Relaxed point defects in Ta5Pd16Ti7 (P4mm)

Each is one defect in a periodic cell, named by the atoms that it adds and removes. Nearby atoms may have rearranged, and its site needn't be the most stable one. Unless it was free, the lattice is the bulk crystal's, which may come from another functional.

One interstitial C atom (CPd64Ta20Ti28, net moment 0.7 μB), relaxed in r2SCAN with the lattice free:
113
Lattice="6.5267 0 0 6.5267 6.5267 0 -16.3167 -16.3168 41.4942" pbc="T T T"
Ta 0.044 0.034 -0.003
Ta 3.234 0.034 -0.003
C 1.639 1.628 -0.003
Ta 3.234 3.223 -0.003
Ta 6.571 3.223 -0.003
Ta 4.902 4.892 1.571
Ta 4.902 1.628 1.657
Ta 8.166 4.892 1.657
Ta 1.639 1.628 2.009
Pd -0.141 -0.152 3.258
Pd 3.419 -0.152 3.258
Pd 3.419 3.409 3.258
Pd 6.385 3.409 3.258
Ti 1.639 -1.635 4.834
Ti 4.902 1.628 4.834
Ti 1.639 1.628 4.892
Ti -1.624 -1.635 4.963
Pd 0.026 0.016 6.092
Pd 3.251 0.016 6.092
Pd 3.251 3.241 6.092
Pd 6.553 3.241 6.092
Pd -1.624 -1.635 7.699
Pd 1.639 -1.635 7.703
Pd 1.639 1.628 7.73
Pd 4.902 1.628 7.703
Ti -3.257 -3.267 9.092
Ti 0.008 -3.267 9.092
Ti 0.008 -0.003 9.092
Ti 3.27 -0.003 9.092
Pd -1.624 -1.635 10.431
Pd 1.639 -1.635 10.433
Pd 1.639 1.628 10.446
Pd 4.902 1.628 10.433
Pd -3.253 -3.264 12.027
Pd 0.004 -3.264 12.027
Pd 0.004 -0.006 12.027
Pd 3.274 -0.006 12.027
Ti -4.888 -4.898 13.358
Ti -1.624 -4.898 13.359
Ti -1.624 -1.635 13.362
Ti 1.639 -1.635 13.359
Pd -3.257 -3.268 14.755
Pd 0.009 -3.268 14.755
Pd 0.009 -0.002 14.755
Pd 3.269 -0.002 14.755
Pd -4.888 -4.898 16.346
Pd -1.624 -4.898 16.344
Pd -1.624 -1.635 16.343
Pd 1.639 -1.635 16.344
Ta -6.52 -6.53 17.704
Ta -3.256 -6.53 17.704
Ta -3.256 -3.266 17.704
Ta 0.007 -3.266 17.704
Ta -4.888 -4.898 19.476
Ta -1.624 -4.898 19.476
Ta -1.624 -1.635 19.477
Ta 1.639 -1.635 19.476
Pd -6.519 -6.53 20.836
Pd -3.257 -6.53 20.836
Pd -3.257 -3.267 20.836
Pd 0.008 -3.267 20.836
Pd -8.151 -8.162 22.423
Pd -4.888 -8.162 22.424
Pd -4.888 -4.898 22.425
Pd -1.624 -4.898 22.424
Ti -6.52 -6.53 23.821
Ti -3.256 -6.53 23.821
Ti -3.256 -3.267 23.821
Ti 0.007 -3.267 23.821
Pd -8.151 -8.162 25.148
Pd -4.888 -8.162 25.15
Pd -1.624 -4.898 25.15
Pd -4.888 -4.898 25.151
Pd -9.781 -9.792 26.743
Pd -6.521 -9.792 26.743
Pd -6.521 -6.532 26.743
Pd -3.255 -6.532 26.743
Ti -8.151 -8.162 28.11
Ti -4.888 -8.162 28.108
Ti -4.888 -4.898 28.105
Ti -1.624 -4.898 28.108
Pd -9.786 -9.797 29.465
Pd -6.516 -9.797 29.465
Pd -6.516 -6.526 29.465
Pd -3.26 -6.526 29.465
Pd -8.151 -8.162 31.047
Pd -11.414 -11.425 31.063
Pd -8.151 -11.425 31.06
Pd -4.888 -8.162 31.06
Ti -9.782 -9.793 32.394
Ti -6.52 -9.793 32.394
Ti -6.52 -6.531 32.394
Ti -3.255 -6.531 32.394
Pd -11.414 -11.425 33.792
Pd -8.151 -11.425 33.788
Pd -8.151 -8.162 33.761
Pd -4.888 -8.162 33.788
Pd -13.065 -13.076 35.397
Pd -9.764 -13.076 35.397
Pd -9.764 -9.774 35.398
Pd -6.539 -9.774 35.397
Ti -11.414 -11.425 36.526
Ti -8.151 -8.162 36.597
Ti -8.151 -11.425 36.655
Ti -4.888 -8.162 36.655
Pd -12.898 -12.909 38.231
Pd -9.931 -12.909 38.231
Pd -9.931 -9.942 38.231
Pd -6.371 -9.942 38.231
Ta -14.678 -14.688 39.481
Ta -11.414 -14.688 39.831
Ta -8.151 -11.425 39.831
Ta -11.414 -11.425 39.916
